Relaxed structures from a DFT study of one CH4 molecule in organosilicate glass (SiCOH) with two methyl groups to three Si (modelled as Si27C18O45H54)

They can include metastable forms, forms that only their symmetry keeps from distorting, and reference structures, such as a clean host or a free molecule. Many lattices were held, and may come from another functional. Learned potentials proposed many of the starting structures, and made any amorphous part.

A cell of the film with one added CH4 (19 C, 58 H, 45 O and 27 Si atoms), relaxed in r2SCAN+rVV10:
149
Lattice="12.0142 -0.9735 0.2358 -0.9962 12.2226 0.3549 0.2379 0.334 12.0871" pbc="T T T"
H 6.043 2.748 0.32
O 0.548 5.992 0.395
Si 8.531 6.17 0.389
H 1.123 8.808 0.476
Si 2.063 5.497 0.7
H 7.711 2.497 0.86
O 4.159 8.735 1.057
H 4.911 0.45 1.344
H 4.042 2.011 1.361
H 9.933 9.71 1.449
Si 11.216 5.342 1.49
H 9.188 11.294 1.702
O 7.993 6.013 1.909
C 4.518 1.248 1.977
H -0.532 8.669 1.994
C 9.733 10.487 2.195
O 10.776 3.995 2.291
O 2.31 5.478 2.29
H 5.335 1.707 2.537
O 5.793 7.306 2.548
C -0.57 7.684 2.468
H 10.69 10.893 2.532
H 11.468 0.98 2.556
Si 4.678 8.478 2.554
H 3.78 0.835 2.667
H 9.739 1.261 2.764
Si 7.306 6.977 2.995
H 1.425 9.762 3.023
H 0.342 7.55 3.059
O 8.136 8.348 3.143
O 5.294 9.854 3.144
C 10.714 1.363 3.251
H 10.606 6.71 3.41
O 3.462 8.023 3.511
H 3.448 2.904 3.585
Si 11.049 3.128 3.643
H 7.321 3.567 3.566
Si 8.778 9.77 3.595
H 0.686 11.281 3.561
Si 2.068 4.931 3.8
C 1.436 10.524 3.806
H 2.421 11.001 3.781
H 7.66 1.857 3.907
O 0.574 4.314 3.891
H 5.739 0.228 4.123
H 10.713 0.731 4.145
O 7.56 10.739 4.107
H 4.362 4.297 4.181
H 1.158 2.104 4.305
C 3.405 3.764 4.254
C 7.402 2.819 4.362
O 7.296 6.159 4.383
Si 6.026 10.359 4.515
H 0.739 0.433 4.715
H 6.418 2.713 4.831
O 10.088 3.656 4.839
O 2.137 6.212 4.809
O 9.761 9.498 4.861
H 2.378 1.024 5.012
C 1.322 1.306 5.027
Si 3.08 7.5 4.996
C 5.09 11.757 5.247
H 3.293 3.409 5.281
O -0.283 8.973 5.521
Si 1.138 9.767 5.458
H 6.683 0.094 5.617
Si 8.682 3.32 5.593
O 6.094 9.118 5.579
O 9.317 7.049 5.827
O 2.303 8.675 5.78
H 4.21 11.361 5.769
Si 7.95 6.197 5.866
O 4.406 7.131 5.857
Si 10.181 8.402 5.973
O 8.228 4.695 6.358
Si 5.628 7.931 6.571
O 1.159 10.89 6.617
Si 0.761 1.772 6.714
O 8.881 2.159 6.693
H 7.828 11.244 6.68
H 5.563 4.535 6.846
O 6.864 6.911 6.833
O 11.155 0.852 6.956
H 0.902 6.399 7.013
O 1.354 3.22 7.186
H 3.865 4.427 7.322
O 9.973 9.066 7.427
Si 9.639 0.985 7.529
H 4.934 3.037 7.549
C 4.879 4.132 7.597
H 2.554 6.155 7.598
C 7.763 11.608 7.71
O 1.28 0.641 7.779
C 1.498 6.048 7.859
O 5.194 8.488 8.025
H 6.708 11.682 7.994
Si 0.949 11.375 8.161
H 8.239 10.856 8.344
Si 1.067 4.334 8.351
H 11.056 6.393 8.366
H 3.254 12.085 8.376
H 1.303 6.702 8.717
Si 10.471 8.706 8.947
O -0.072 10.356 8.923
H 3.076 10.403 8.892
C 2.614 11.395 8.939
O 11.511 3.289 8.977
O 9.674 1.407 9.102
H 9.491 6.479 9.167
C 10.511 6.884 9.178
Si 5.362 4.68 9.284
O 5.242 6.291 9.478
Si 5.511 7.876 9.506
O 6.883 4.192 9.559
O 1.919 3.939 9.668
Si 10.42 2.586 9.948
O 7.04 8.217 9.899
O 9.409 9.418 9.952
H 2.61 11.722 9.979
H 10.974 6.581 10.122
H 2.328 1.233 10.32
O 9.357 3.741 10.324
O 4.437 3.964 10.42
O 4.512 8.609 10.547
H 6.937 11.178 10.704
Si 2.936 3.528 10.848
Si 7.868 4.08 10.84
Si 8.097 9.036 10.833
H 1.448 9.127 10.797
H 11.81 1.014 11.233
C 2.812 1.716 11.175
H 3.794 1.259 11.32
C 11.16 1.863 11.472
O 7.907 5.564 11.509
C 7.348 10.567 11.515
H 7.275 1.829 11.645
C 2 9.38 11.707
H 2.169 10.46 11.715
Si 3.581 8.46 11.866
H 11.743 2.607 12.025
O 8.597 8.046 12.032
H 8.102 11.172 12.028
H 2.209 1.511 12.065
H 10.366 1.502 12.135
C 7.292 2.84 12.069
O 3.331 6.869 12.105
O 2.535 4.348 12.201
H 6.539 10.344 12.217
O 10.324 6.063 12.476

A cell of the film (18 C, 54 H, 45 O and 27 Si atoms), relaxed in r2SCAN+rVV10:
144
Lattice="12.0142 -0.9735 0.2358 -0.9962 12.2226 0.3549 0.2379 0.334 12.0871" pbc="T T T"
H 1.143 8.863 0.3
H 6.139 2.835 0.363
O 0.557 6.123 0.352
H 3.547 1.63 0.562
Si 2.041 5.522 0.581
H 7.82 2.543 0.844
O 4.145 8.756 0.948
Si 11.224 5.442 1.447
H 9.996 9.719 1.396
H 9.24 11.303 1.607
O 7.971 6.02 1.802
H -0.425 8.742 1.987
C 9.766 10.501 2.127
O 10.779 4.081 2.222
O 2.327 5.38 2.16
H 11.408 1.027 2.401
O 5.793 7.337 2.433
C -0.558 7.758 2.448
Si 4.653 8.482 2.445
H 10.709 10.915 2.498
H 9.686 1.35 2.59
Si 7.302 7.003 2.883
H 1.591 9.785 2.945
O 8.145 8.366 3.031
C 10.656 1.416 3.094
H 0.308 7.56 3.09
O 5.229 9.865 3.053
H 10.581 6.833 3.34
H 3.39 2.764 3.367
H 7.354 3.673 3.409
O 3.442 7.97 3.382
H 0.717 11.242 3.446
Si 11.033 3.158 3.543
Si 8.762 9.794 3.497
H 7.648 1.952 3.731
Si 2.085 4.84 3.674
C 1.513 10.547 3.724
H 2.456 11.104 3.735
O 0.567 4.288 3.787
H 5.769 0.307 3.895
H 10.626 0.765 3.974
H 4.357 4.113 3.987
O 7.524 10.763 3.951
H 1.083 2.016 4.104
C 3.388 3.606 4.066
C 7.397 2.912 4.195
O 7.294 6.196 4.276
Si 5.992 10.409 4.389
H 0.625 0.363 4.542
H 6.399 2.817 4.634
O 2.228 6.093 4.712
H 2.274 0.926 4.843
C 1.225 1.23 4.843
O 10.088 3.662 4.763
O 9.696 9.547 4.804
Si 3.094 7.438 4.875
H 3.29 3.22 5.084
C 5.09 11.862 5.057
H 6.694 0.217 5.403
O -0.285 9.065 5.403
Si 1.183 9.763 5.361
Si 8.65 3.362 5.471
O 6.056 9.201 5.489
H 4.192 11.523 5.59
O 4.441 7.146 5.733
O 9.346 7.066 5.701
O 2.262 8.579 5.65
Si 7.961 6.244 5.751
Si 10.174 8.441 5.88
O 8.218 4.738 6.248
Si 0.656 1.72 6.52
Si 5.632 7.98 6.457
H 7.793 11.26 6.516
O 8.764 2.184 6.57
O 1.293 10.85 6.554
O 11.063 0.941 6.721
O 6.898 6.994 6.712
H 5.718 4.426 6.801
O 1.351 3.101 7.05
H 3.996 4.358 7.193
H 1.154 6.199 7.269
Si 9.572 1.014 7.364
O 9.969 9.053 7.355
H 5.039 2.97 7.536
C 4.99 4.066 7.533
C 7.734 11.615 7.549
O 1.029 0.522 7.564
H 2.791 5.912 7.864
O 5.186 8.508 7.917
H 6.682 11.65 7.852
H 4.055 0.215 8.043
Si 0.905 11.378 8.05
C 1.732 5.775 8.096
H 8.246 10.871 8.166
H 11.113 6.364 8.267
Si 1.215 4.032 8.388
O -0.02 10.267 8.802
O 9.657 1.399 8.943
Si 10.501 8.662 8.857
H 1.506 6.362 8.996
H 9.516 6.423 9.014
C 2.471 11.695 8.951
O 11.673 3.098 9.076
C 10.531 6.837 9.066
H 3.077 10.789 9.05
Si 5.442 4.682 9.209
O 5.379 6.301 9.332
Si 5.566 7.895 9.383
O 6.937 4.133 9.521
O 2.081 3.303 9.564
O 7.088 8.29 9.745
Si 10.437 2.46 9.902
O 9.487 9.397 9.893
H 2.275 12.1 9.946
H 10.966 6.528 10.021
O 9.429 3.674 10.27
O 4.467 4.094 10.371
O 4.567 8.579 10.452
H 1.488 9.092 10.625
H 7.116 11.295 10.56
Si 8.127 9.075 10.724
Si 3.063 3.443 10.846
Si 7.947 4.06 10.785
H 4.057 1.201 11.082
H 11.631 0.743 11.194
C 11.016 1.617 11.433
O 8.001 5.572 11.384
C 7.399 10.627 11.38
C 2.034 9.379 11.528
H 2.229 10.454 11.481
C 3.354 1.813 11.653
H 7.298 1.857 11.693
Si 3.603 8.454 11.749
H 2.422 1.251 11.774
H 10.163 1.283 12.032
H 11.61 2.304 12.047
O 2.375 4.422 11.95
O 3.356 6.869 12.024
O 8.536 8.082 11.952
H 6.507 10.421 11.982
H 8.123 11.159 12.003
C 7.366 2.88 12.08
O 10.351 6.186 12.425
Si 8.779 6.548 12.384

A cell of the film with one added CH4 (19 C, 58 H, 45 O and 27 Si atoms), relaxed in r2SCAN+rVV10:
149
Lattice="12.579 0.0609 0.2249 0.062 11.8359 0.0011 0.2299 -0.0009 12.4264" pbc="T T T"
O 0.998 9.793 0.102
Si 2.507 9.231 0.311
O 8.231 11.184 0.317
H 2.98 4.209 0.375
H 7.368 8.2 0.379
O 11.938 0.137 0.451
C 6.518 8.888 0.452
Si 4.398 11.755 0.511
H 9.058 5.921 0.683
O 3.47 10.462 0.727
Si 2.194 1.973 1.032
O 3.635 1.236 1.139
H 11.607 3.03 1.137
H 5.749 8.417 1.074
C 10.907 9.405 1.095
Si 12.342 10.538 1.124
C 2.389 3.787 1.192
H 1.411 4.28 1.206
H 5.981 6.164 1.16
Si 7.052 10.485 1.199
H 10.688 6.202 1.314
H 2.031 7.039 1.34
O 5.807 11.538 1.265
H 5.539 4.46 1.361
H 9.999 9.908 1.43
H 9.909 4.631 1.546
C 9.733 5.71 1.52
C 2.528 7.966 1.649
H 4.363 5.728 1.724
H 11.088 8.538 1.737
C 5.419 5.463 1.785
H 3.546 7.72 1.964
H 2.893 4.013 2.135
O 1.202 1.448 2.196
O 0.231 10.825 2.436
H 8.983 1.86 2.528
H 2.005 8.354 2.531
O 7.638 10.267 2.698
O 8.543 7.808 3.026
Si 8.999 6.254 3.114
Si 0.414 0.42 3.15
H 4.745 9.564 3.242
O 7.695 5.326 3.449
Si 6.067 5.461 3.503
H 3.523 10.841 3.477
C 8.811 1.721 3.603
H 8.397 0.718 3.734
O 11.587 1.169 3.767
Si 8.255 9.228 3.783
H 10.563 10.1 3.805
H 8.06 2.455 3.914
H 2.828 5.393 3.87
C 4.185 10.138 3.983
H 1.073 5.374 4.158
O 5.455 4.202 4.325
O 10.066 6.078 4.342
O 5.691 6.829 4.324
O 1.316 0.155 4.467
Si 10.387 1.97 4.505
C 9.792 9.873 4.547
O 10.78 3.559 4.551
C 2.054 5.42 4.642
H 3.589 9.461 4.598
H 4.883 10.679 4.623
O 7.131 8.962 4.941
H 4.956 1.322 5.123
H 2.137 6.389 5.147
H 9.613 10.772 5.144
O 1.952 2.603 5.193
H 10.189 9.1 5.215
Si 10.331 4.874 5.393
H 6.645 1.647 5.548
Si 6.408 7.644 5.534
Si 1.585 1.123 5.732
C 5.606 1.832 5.84
Si 5.298 3.636 5.854
Si 2.272 4.063 5.864
O 10.311 1.469 6.062
O 8.989 4.538 6.243
O 7.54 6.715 6.229
O 3.807 4.027 6.415
O 11.528 5.306 6.401
H 7.372 11.052 6.458
O 0.251 1.135 6.627
H 0.209 7.89 6.614
O 5.311 8.033 6.641
O 2.78 0.562 6.653
H 11.757 9.383 6.748
H 5.452 1.379 6.822
O 6.386 4.391 6.806
Si 7.733 5.277 6.978
O 1.23 4.251 7.114
Si 11.346 1.603 7.302
O 4.086 10.222 7.299
H 8.757 10.347 7.305
H 8.424 0.258 7.364
C 12.154 8.62 7.427
C 7.985 11.122 7.362
Si 12.226 4.536 7.674
H 11.31 8.036 7.806
Si 2.934 11.241 7.781
O 11.422 3.122 7.852
Si 4.863 8.938 7.895
O 1.527 10.472 7.863
O 10.837 0.581 8.439
Si 0.498 9.416 8.539
H 4.201 2.939 8.847
C 8.069 5.544 8.766
O 3.887 8.064 8.827
O 6.132 9.464 8.754
Si 6.944 10.885 8.848
H 8.848 6.301 8.899
O 5.838 0.3 8.969
O 3.239 0.026 9.226
C 12.058 5.461 9.246
H 12.57 6.425 9.233
H 8.396 4.623 9.259
H 7.167 5.904 9.272
H 2.475 5.436 9.432
H 11.004 5.623 9.492
O 1.327 8.378 9.477
O 12.027 10.322 9.68
Si 11.425 11.809 9.848
Si 4.556 0.744 9.873
C 4.346 2.568 9.868
H 12.498 4.861 10.048
Si 2.773 7.819 9.984
H 7.986 2.091 10.157
O 7.813 10.817 10.219
H 5.212 3.084 10.294
C 2.69 6.016 10.335
O 12.49 0.993 10.426
H 3.455 2.84 10.444
H 3.657 5.678 10.724
O 10.189 11.731 10.868
H 1.925 5.786 11.083
C 7.955 1.697 11.179
Si 8.618 11.789 11.246
O 3.237 8.634 11.311
O 4.816 0.147 11.359
H 6.926 1.766 11.541
H 8.571 2.343 11.813
H 6.337 9.03 11.873
Si 12.712 1.383 11.992
O 1.73 1.558 12.029
H 12.127 3.793 11.99
H 10.704 2.771 12.226
C 11.763 2.885 12.479
H 10.965 9.052 12.498

A cell of the film with one added CH4 (19 C, 58 H, 45 O and 27 Si atoms), relaxed in r2SCAN+rVV10:
149
Lattice="12.579 0.0609 0.2249 0.062 11.8359 0.0011 0.2299 -0.0009 12.4264" pbc="T T T"
C 11.26 2.238 0.281
C 6.629 8.895 0.335
Si 2.573 9.079 0.35
O 8.111 11.349 0.274
H 10.327 1.688 0.441
H 2.955 4.27 0.449
Si 4.274 11.719 0.498
H 4.135 7.215 0.559
H 9.204 5.836 0.839
O 1.012 9.145 0.793
O 3.261 10.493 0.754
Si 2.134 2.017 0.97
H 6.041 8.274 1.017
O 3.565 1.254 1.069
C 10.796 9.454 1.077
Si 7.002 10.514 1.132
H 11.582 2.635 1.248
C 2.333 3.819 1.227
H 1.354 4.31 1.213
H 6.111 5.947 1.179
C 3.35 7.639 1.188
H 9.973 10.158 1.221
Si 12.41 10.295 1.246
O 5.667 11.443 1.265
H 2.6 6.86 1.361
H 5.872 4.216 1.489
H 10.787 6.266 1.508
H 4.527 5.345 1.696
C 9.86 5.719 1.708
H 10.11 4.657 1.804
C 5.601 5.224 1.825
H 10.692 8.642 1.801
O 1.112 1.424 2.076
H 2.794 4.01 2.201
H 3.787 7.899 2.156
H 8.893 2.158 2.58
O 7.607 10.286 2.62
O 12.571 10.975 2.727
Si 0.312 0.514 3.131
O 8.504 7.827 3.06
Si 9.036 6.303 3.244
H 8.421 0.825 3.637
C 8.757 1.866 3.628
O 7.77 5.328 3.594
Si 6.136 5.394 3.569
H 1.863 8.867 3.606
O 11.549 1.37 3.77
Si 8.166 9.271 3.754
H 10.466 10.128 3.837
H 3.181 10.028 3.913
H 7.962 2.495 4.039
H 2.83 5.492 4.005
H 1.072 5.473 4.284
O 5.672 6.791 4.296
C 2.641 9.167 4.311
O 1.256 0.278 4.421
O 5.511 4.171 4.432
Si 10.329 2.112 4.538
O 10.062 6.234 4.519
H 3.335 8.341 4.474
C 9.665 9.949 4.56
O 10.696 3.7 4.653
C 2.05 5.505 4.774
O 6.976 9.019 4.854
H 9.469 10.882 5.095
H 5.073 1.33 5.337
O 1.857 2.694 5.262
H 2.134 6.463 5.298
H 10.028 9.214 5.287
H 2.177 9.449 5.258
Si 10.312 5.003 5.544
Si 6.329 7.681 5.491
Si 1.511 1.186 5.731
H 6.735 1.729 5.806
Si 5.315 3.681 5.982
Si 2.252 4.121 5.966
O 10.256 1.548 6.073
C 5.681 1.89 6.055
O 7.496 6.833 6.231
O 8.984 4.694 6.428
H 0.226 7.928 6.386
H 7.308 11.06 6.435
O 3.796 4.035 6.486
O 11.547 5.375 6.528
H 11.834 9.457 6.458
O 2.732 0.608 6.607
O 0.183 1.113 6.638
O 5.205 8.041 6.585
O 6.358 4.524 6.914
H 5.511 1.464 7.045
Si 7.686 5.445 7.074
O 1.237 4.305 7.242
C 12.154 8.678 7.159
O 4.098 10.296 7.231
H 8.377 0.246 7.345
Si 11.292 1.639 7.317
H 8.695 10.335 7.263
C 7.93 11.115 7.334
H 11.269 8.117 7.473
Si 2.912 11.277 7.719
Si 12.225 4.566 7.786
Si 4.8 8.972 7.838
O 1.53 10.464 7.782
O 11.424 3.144 7.884
Si 0.434 9.412 8.345
O 10.726 0.633 8.444
O 6.09 9.437 8.707
O 3.781 8.157 8.776
Si 6.905 10.856 8.826
H 4.241 2.936 8.904
C 7.953 5.821 8.854
O 5.803 0.265 8.995
H 8.768 6.541 8.982
O 3.19 0.054 9.174
H 7.049 6.264 9.287
O 1.182 8.312 9.282
H 8.196 4.917 9.421
C 11.991 5.428 9.384
H 12.456 6.416 9.409
H 2.462 5.5 9.525
O 11.943 10.296 9.48
H 10.921 5.537 9.593
Si 11.376 11.772 9.787
Si 4.508 0.711 9.878
H 8.079 2.014 9.864
C 4.337 2.54 9.921
Si 2.635 7.917 9.905
H 12.428 4.827 10.189
O 7.802 10.772 10.181
O 12.468 0.926 10.365
H 5.191 3.034 10.395
C 2.658 6.143 10.389
H 3.426 2.813 10.462
H 3.642 5.872 10.787
C 8.04 1.719 10.919
O 10.197 11.627 10.878
H 1.909 5.922 11.156
O 2.934 8.902 11.162
Si 8.605 11.797 11.161
O 4.721 0.048 11.344
H 7.019 1.878 11.278
H 8.7 2.386 11.483
H 6.307 9.014 11.822
O 1.681 1.712 11.933
Si 12.77 1.132 11.955
H 11.274 3.083 12.045
H 7.791 8.361 12.537
H 10.933 9.033 12.495
O 12.815 11.478 12.584

A cell of the film with one added CH4 (19 C, 58 H, 45 O and 27 Si atoms), relaxed in r2SCAN+rVV10:
149
Lattice="12.579 0.0609 0.2249 0.062 11.8359 0.0011 0.2299 -0.0009 12.4264" pbc="T T T"
O 1.017 9.808 0.102
H 10.825 8.913 0.198
H 2.946 4.22 0.336
Si 2.523 9.253 0.349
O 8.249 11.168 0.327
H 7.337 8.184 0.442
O 11.925 0.123 0.478
C 6.507 8.898 0.468
Si 4.414 11.771 0.516
H 8.954 5.926 0.657
O 3.477 10.489 0.78
Si 2.208 1.981 1.03
O 3.667 1.275 1.109
H 5.698 8.463 1.065
H 11.596 3.014 1.164
C 2.38 3.799 1.171
H 1.397 4.281 1.206
H 5.962 6.238 1.157
H 10.595 6.265 1.226
C 10.96 9.364 1.184
Si 7.059 10.489 1.21
Si 12.366 10.531 1.15
H 5.516 4.53 1.317
O 5.826 11.558 1.268
H 2.061 7.071 1.422
H 9.883 4.664 1.479
C 9.668 5.736 1.466
H 10.028 9.865 1.454
H 4.342 5.792 1.706
C 2.532 8.016 1.714
C 5.398 5.524 1.764
H 11.153 8.565 1.907
H 2.906 4.036 2.099
H 3.546 7.801 2.062
O 1.254 1.445 2.22
O 0.291 10.817 2.449
H 9.062 1.847 2.486
H 1.978 8.42 2.57
O 7.634 10.271 2.714
O 8.525 7.809 3.041
Si 8.973 6.25 3.087
Si 0.474 0.407 3.169
O 7.669 5.326 3.43
Si 6.04 5.47 3.483
C 8.87 1.71 3.557
H 8.45 0.708 3.681
O 11.642 1.144 3.788
H 2.804 5.382 3.827
Si 8.236 9.226 3.801
H 10.551 10.075 3.849
H 8.115 2.445 3.856
H 1.047 5.339 4.095
O 5.411 4.191 4.26
O 10.069 6.046 4.285
O 5.676 6.813 4.351
O 1.376 0.131 4.485
Si 10.429 1.953 4.49
O 10.833 3.54 4.536
C 2.021 5.407 4.59
C 9.767 9.867 4.582
O 7.098 8.958 4.947
H 4.903 1.299 5.098
H 2.084 6.383 5.084
O 1.938 2.595 5.183
H 9.586 10.779 5.158
H 10.147 9.105 5.272
Si 10.331 4.854 5.35
H 6.602 1.642 5.454
Si 6.408 7.627 5.553
Si 1.595 1.118 5.745
C 5.574 1.824 5.784
Si 5.264 3.629 5.792
Si 2.25 4.067 5.828
O 10.315 1.458 6.047
O 8.966 4.491 6.15
O 7.559 6.703 6.23
O 3.787 4.037 6.373
O 11.485 5.316 6.398
H 7.393 11.072 6.465
O 0.247 1.119 6.618
O 2.784 0.59 6.694
O 6.363 4.384 6.728
H 0.262 7.827 6.673
O 5.328 8.011 6.679
H 11.806 9.31 6.739
H 5.458 1.384 6.777
Si 7.73 5.23 6.92
O 1.21 4.268 7.076
Si 11.345 1.598 7.291
O 4.087 10.22 7.257
H 8.791 10.437 7.346
H 8.399 0.337 7.356
C 7.993 11.186 7.374
C 12.19 8.572 7.452
Si 12.209 4.541 7.653
O 11.417 3.121 7.828
H 11.341 7.995 7.83
O 1.53 10.46 7.844
Si 2.938 11.228 7.778
Si 4.875 8.96 7.897
O 10.835 0.593 8.442
Si 0.51 9.414 8.55
C 8.102 5.389 8.708
O 6.141 9.517 8.741
Si 6.935 10.946 8.846
H 4.139 2.925 8.87
H 8.979 6.024 8.857
O 3.904 8.118 8.863
O 5.815 0.351 8.954
H 8.309 4.411 9.154
C 12.073 5.429 9.249
H 7.264 5.847 9.245
H 12.561 6.406 9.246
O 3.3 11.803 9.245
H 2.501 5.48 9.424
H 9.285 8.354 9.437
H 11.028 5.554 9.546
O 1.347 8.414 9.525
O 12.026 10.331 9.664
Si 11.419 11.813 9.848
Si 4.53 0.735 9.883
C 4.268 2.552 9.892
H 12.563 4.815 10.012
Si 2.796 7.851 10.019
O 7.774 10.896 10.234
H 8.036 2.169 10.262
H 5.114 3.084 10.339
C 2.714 6.043 10.339
O 12.482 0.987 10.448
H 3.36 2.801 10.45
H 10.649 7.806 10.454
C 9.603 8.119 10.455
H 3.679 5.696 10.726
H 8.977 7.318 10.852
O 10.179 11.733 10.864
H 1.945 5.8 11.079
H 9.491 9.01 11.069
C 7.971 1.733 11.265
Si 8.617 11.819 11.271
O 4.823 0.122 11.357
O 3.268 8.64 11.361
H 6.928 1.786 11.593
H 8.561 2.351 11.949
H 6.373 9.036 11.87
Si 12.702 1.368 12.017
O 1.722 1.539 12.047
H 12.134 3.78 12.022
H 10.701 2.769 12.243
C 11.759 2.873 12.505

A cell of the film with one added CH4 (19 C, 58 H, 45 O and 27 Si atoms), relaxed in r2SCAN+rVV10:
149
Lattice="12.579 0.0609 0.2249 0.062 11.8359 0.0011 0.2299 -0.0009 12.4264" pbc="T T T"
C 6.658 8.908 0.24
H 10.306 2.082 0.34
C 11.312 2.516 0.329
O 8.07 11.392 0.28
Si 2.555 9.181 0.409
H 2.904 4.374 0.486
O 0.934 9.263 0.474
Si 4.263 11.796 0.452
O 3.13 10.675 0.686
H 9.21 5.965 0.765
H 6.114 8.218 0.891
O 3.637 1.378 1
Si 2.173 2.088 0.975
H 6.095 5.983 1.15
C 10.746 9.547 1.051
Si 12.367 10.386 1.136
Si 6.967 10.508 1.102
O 5.612 11.405 1.243
C 2.325 3.886 1.274
H 1.333 4.349 1.313
H 9.934 10.244 1.268
H 11.586 2.753 1.362
H 5.651 4.291 1.429
H 10.801 6.326 1.459
C 9.863 5.787 1.627
H 2.688 7.031 1.58
H 10.091 4.718 1.666
H 4.47 5.576 1.717
H 4.232 7.895 1.685
C 3.147 8.018 1.701
C 5.524 5.314 1.802
H 10.695 8.715 1.757
O 1.21 1.429 2.096
H 2.819 4.064 2.232
O 0.107 10.886 2.417
H 8.996 2.103 2.515
O 7.534 10.246 2.601
H 2.872 8.391 2.692
H 0.485 7.738 2.976
Si 0.406 0.463 3.098
O 8.544 7.841 3.083
Si 9.052 6.303 3.194
O 7.774 5.329 3.498
Si 6.14 5.399 3.529
H 8.476 0.781 3.562
C 8.837 1.814 3.56
O 11.628 1.29 3.749
Si 8.146 9.279 3.752
H 10.36 10.335 3.769
H 8.049 2.462 3.957
H 3.007 5.385 3.977
C 0.243 8.099 3.979
H 12.091 8.961 4.131
H 1.238 5.36 4.153
O 5.697 6.773 4.305
O 1.336 0.173 4.391
O 5.555 4.148 4.383
H 1.147 8.494 4.446
Si 10.399 2.04 4.493
O 10.09 6.159 4.451
C 9.614 10.063 4.521
O 10.77 3.629 4.597
C 2.185 5.397 4.698
H 12.415 7.343 4.798
O 6.995 8.991 4.884
H 9.354 10.961 5.086
H 5.128 1.292 5.222
O 1.969 2.587 5.214
H 2.235 6.358 5.221
H 10.076 9.353 5.216
Si 10.365 4.934 5.474
Si 6.372 7.633 5.508
Si 1.581 1.093 5.696
H 6.796 1.66 5.694
Si 5.384 3.62 5.925
Si 2.339 4.026 5.906
O 10.303 1.483 6.031
C 5.745 1.827 5.952
O 7.56 6.768 6.197
O 9.039 4.615 6.356
H 7.345 11.036 6.431
O 3.871 3.951 6.461
O 11.601 5.324 6.454
O 2.766 0.499 6.611
O 0.235 1.072 6.576
O 5.272 7.948 6.642
H 5.571 1.383 6.933
O 6.427 4.448 6.869
H 11.545 9.282 6.916
Si 7.755 5.37 7.024
H 12.534 7.826 7.05
O 1.293 4.225 7.152
O 4.064 10.154 7.228
H 8.4 0.237 7.34
Si 11.346 1.583 7.269
H 8.726 10.326 7.281
C 7.957 11.104 7.335
C 11.979 8.57 7.627
Si 12.286 4.507 7.706
Si 2.896 11.156 7.714
O 11.468 3.097 7.819
O 1.49 10.376 7.763
Si 4.837 8.892 7.875
H 11.156 8.058 8.136
O 10.806 0.579 8.412
Si 0.459 9.427 8.585
H 4.071 2.838 8.749
O 6.119 9.428 8.713
C 8.046 5.729 8.803
Si 6.911 10.86 8.812
O 5.776 0.248 8.924
H 8.867 6.443 8.924
O 3.861 8.073 8.857
O 3.241 11.749 9.181
C 12.096 5.369 9.312
H 7.151 6.176 9.251
H 12.603 6.336 9.349
H 8.291 4.82 9.362
H 2.469 5.47 9.541
H 11.035 5.521 9.537
O 1.312 8.421 9.537
O 12.089 10.432 9.735
Si 4.48 0.677 9.815
C 4.235 2.495 9.777
H 7.978 2.069 9.884
Si 11.396 11.882 9.854
Si 2.761 7.865 10.037
H 12.517 4.737 10.101
H 5.098 3.036 10.177
O 7.788 10.828 10.182
O 12.391 1.159 10.397
H 3.348 2.766 10.358
C 2.677 6.072 10.431
H 3.642 5.744 10.834
C 7.944 1.775 10.939
O 10.155 11.756 10.875
H 1.906 5.858 11.179
Si 8.561 11.866 11.172
O 4.758 0.094 11.303
H 6.919 1.907 11.297
O 3.234 8.715 11.341
H 8.585 2.463 11.502
H 6.318 9.039 11.741
Si 12.73 1.331 11.985
O 1.686 1.796 11.951
H 11.499 3.45 12.187
H 7.843 8.437 12.405
H 10.818 9.155 12.466
O 12.646 11.68 12.597
